Relaxed structures: P42/mnm ZnF2(110) on R-3m NiCl2(0001)

2 cells of ZnF2(110) on 4 of NiCl2(0001), with [001] along [01-10]; the film is strained by +4.1% and −4.7% in the plane and +1.1% along its normal. The learned potential PET-MAD placed the film on the substrate, for up to three pairs of terminations. DFT then relaxed up to 6 Å on each side of the interface, with the rest of the substrate held and the rest of the film rigid, and the same atoms of each slab alone.

The interface (32 Cl, 48 F, 16 Ni and 24 Zn atoms), relaxed in r2SCAN+rVV10:
120
Lattice="0 5.9685 0 -6.8919 0 0 0 0 56" pbc="T T F"
Cl -3.446 1.99 7.176
Cl 0 1.99 7.176
Cl -5.169 4.974 7.176
Cl -1.723 4.974 7.176
Ni -3.446 0 8.495
Ni 0 0 8.495
Ni -5.169 2.984 8.495
Ni -1.723 2.984 8.495
Cl -5.169 0.995 9.814
Cl -1.723 0.995 9.814
Cl -3.446 3.979 9.814
Cl 0 3.979 9.814
Cl -3.446 0 12.874
Cl 0 0 12.874
Cl -5.169 2.984 12.874
Cl -1.723 2.984 12.874
Ni -5.169 0.995 14.193
Ni -1.723 0.995 14.193
Ni -3.446 3.979 14.193
Ni 0 3.979 14.193
Cl -3.446 1.99 15.512
Cl 0 1.99 15.512
Cl -5.169 4.974 15.512
Cl -1.723 4.974 15.512
Cl -5.169 0.995 18.573
Cl -1.723 0.995 18.573
Cl -3.446 3.979 18.573
Cl 0 3.979 18.573
Ni -3.446 1.99 19.892
Ni 0 1.99 19.892
Ni -5.169 4.974 19.892
Ni -1.723 4.974 19.892
Cl -3.446 0 21.211
Cl 0 0 21.211
Cl -5.169 2.984 21.211
Cl -1.723 2.984 21.211
Cl -3.441 1.986 24.279
Cl -0.008 1.997 24.282
Cl -5.177 4.97 24.279
Cl -1.718 4.981 24.283
Ni -0.001 0.005 25.601
Ni -5.166 2.982 25.602
Ni -1.725 2.99 25.601
Ni -3.452 5.967 25.602
Cl -5.183 1 26.897
Cl -1.726 0.996 26.948
Cl -3.435 3.983 26.897
Cl 0 3.982 26.948
F -4.315 2.543 29.399
F -4.286 5.526 29.401
F -6.467 1.051 30.54
F -2.136 4.035 30.539
Zn -4.302 1.052 30.586
F -2.142 1.061 30.569
F -6.461 4.046 30.569
Zn -4.301 4.035 30.587
Zn -0.849 2.548 30.749
Zn -0.863 5.532 30.749
F -4.303 2.548 32.011
F -4.304 5.532 32.01
F -0.856 2.554 32.736
F -0.86 5.538 32.736
Zn -4.305 2.555 34.023
Zn -4.304 5.54 34.023
F -5.681 1.063 34.055
F -2.928 1.063 34.056
Zn -0.859 1.063 34.081
F -5.68 4.047 34.057
F -2.928 4.047 34.054
Zn -0.858 4.047 34.081
F -0.858 2.555 35.389
F -0.858 5.539 35.389
F -4.305 2.556 36.078
F -4.305 5.54 36.078
F -6.382 1.07 37.409
Zn -4.307 1.065 37.409
F -2.229 1.055 37.408
Zn -0.861 2.555 37.409
Zn -4.307 4.049 37.409
F -2.229 4.039 37.408
F -6.382 4.054 37.409
Zn -0.861 5.539 37.409
F -4.304 2.555 38.739
F -4.304 5.539 38.739
F -0.859 2.556 39.427
F -0.859 5.54 39.427
F -5.675 1.055 40.758
F -2.937 1.07 40.758
Zn -0.861 1.065 40.758
Zn -4.306 2.555 40.758
F -5.675 4.039 40.758
Zn -0.861 4.049 40.758
F -2.937 4.054 40.758
Zn -4.306 5.539 40.758
F -0.858 2.555 42.089
F -0.858 5.539 42.089
F -4.305 2.556 42.777
F -4.305 5.54 42.777
F -6.376 1.062 44.117
Zn -4.306 1.064 44.08
F -2.234 1.062 44.111
F -6.376 4.046 44.117
Zn -4.306 4.048 44.08
F -2.234 4.046 44.111
Zn -0.859 2.555 44.159
Zn -0.859 5.539 44.159
F -4.301 2.554 45.422
F -4.301 5.538 45.422
F -0.856 2.554 46.18
F -0.856 5.538 46.18
Zn -4.3 2.557 47.404
Zn -4.3 5.541 47.404
F -5.581 1.065 47.611
F -3.022 1.064 47.615
Zn -0.856 1.063 47.62
F -5.581 4.049 47.611
F -3.022 4.048 47.615
Zn -0.856 4.047 47.62
F -0.854 2.554 48.812
F -0.854 5.538 48.812

The strained slab of P42/mnm ZnF2(110) alone (48 F and 24 Zn atoms), relaxed in r2SCAN+rVV10:
72
Lattice="0 5.9685 0 -6.8919 0 0 0 0 33.6" pbc="T T F"
F -4.3 2.56 7.071
F -4.3 5.545 7.071
F -6.47 1.07 8.269
Zn -4.303 1.069 8.264
F -2.136 1.071 8.271
F -6.47 4.054 8.269
Zn -4.303 4.053 8.264
F -2.136 4.055 8.271
Zn -0.856 2.563 8.478
Zn -0.856 5.547 8.478
F -4.306 2.56 9.704
F -4.306 5.545 9.704
F -0.856 2.56 10.46
F -0.856 5.545 10.46
Zn -4.305 2.562 11.724
Zn -4.305 5.546 11.724
F -5.68 1.069 11.768
F -2.93 1.068 11.769
Zn -0.859 1.07 11.803
F -5.68 4.053 11.768
F -2.93 4.053 11.769
Zn -0.859 4.054 11.803
F -0.86 2.562 13.107
F -0.86 5.546 13.107
F -4.306 2.562 13.795
F -4.306 5.546 13.795
F -6.384 1.076 15.126
Zn -4.308 1.071 15.126
F -2.23 1.062 15.125
Zn -0.862 2.562 15.126
F -2.23 4.046 15.125
F -6.384 4.06 15.126
Zn -4.308 4.056 15.126
Zn -0.862 5.546 15.126
F -4.306 2.562 16.456
F -4.306 5.546 16.456
F -0.86 2.562 17.144
F -0.86 5.546 17.144
F -5.676 1.062 18.475
F -2.938 1.076 18.476
Zn -0.862 1.071 18.475
Zn -4.308 2.562 18.475
F -5.676 4.046 18.475
F -2.938 4.06 18.476
Zn -0.862 4.056 18.475
Zn -4.308 5.546 18.475
F -0.86 2.562 19.806
F -0.86 5.546 19.806
F -4.306 2.562 20.494
F -4.306 5.546 20.494
F -6.377 1.068 21.834
Zn -4.307 1.07 21.797
F -2.236 1.069 21.828
F -6.377 4.053 21.834
Zn -4.307 4.054 21.797
F -2.236 4.053 21.828
Zn -0.86 2.561 21.877
Zn -0.86 5.546 21.877
F -4.303 2.561 23.139
F -4.303 5.545 23.139
F -0.858 2.561 23.897
F -0.858 5.545 23.897
Zn -4.301 2.563 25.121
Zn -4.301 5.548 25.121
F -5.582 1.071 25.328
F -3.023 1.07 25.333
Zn -0.857 1.069 25.337
F -5.582 4.055 25.328
F -3.023 4.054 25.333
Zn -0.857 4.054 25.337
F -0.855 2.561 26.529
F -0.855 5.545 26.529
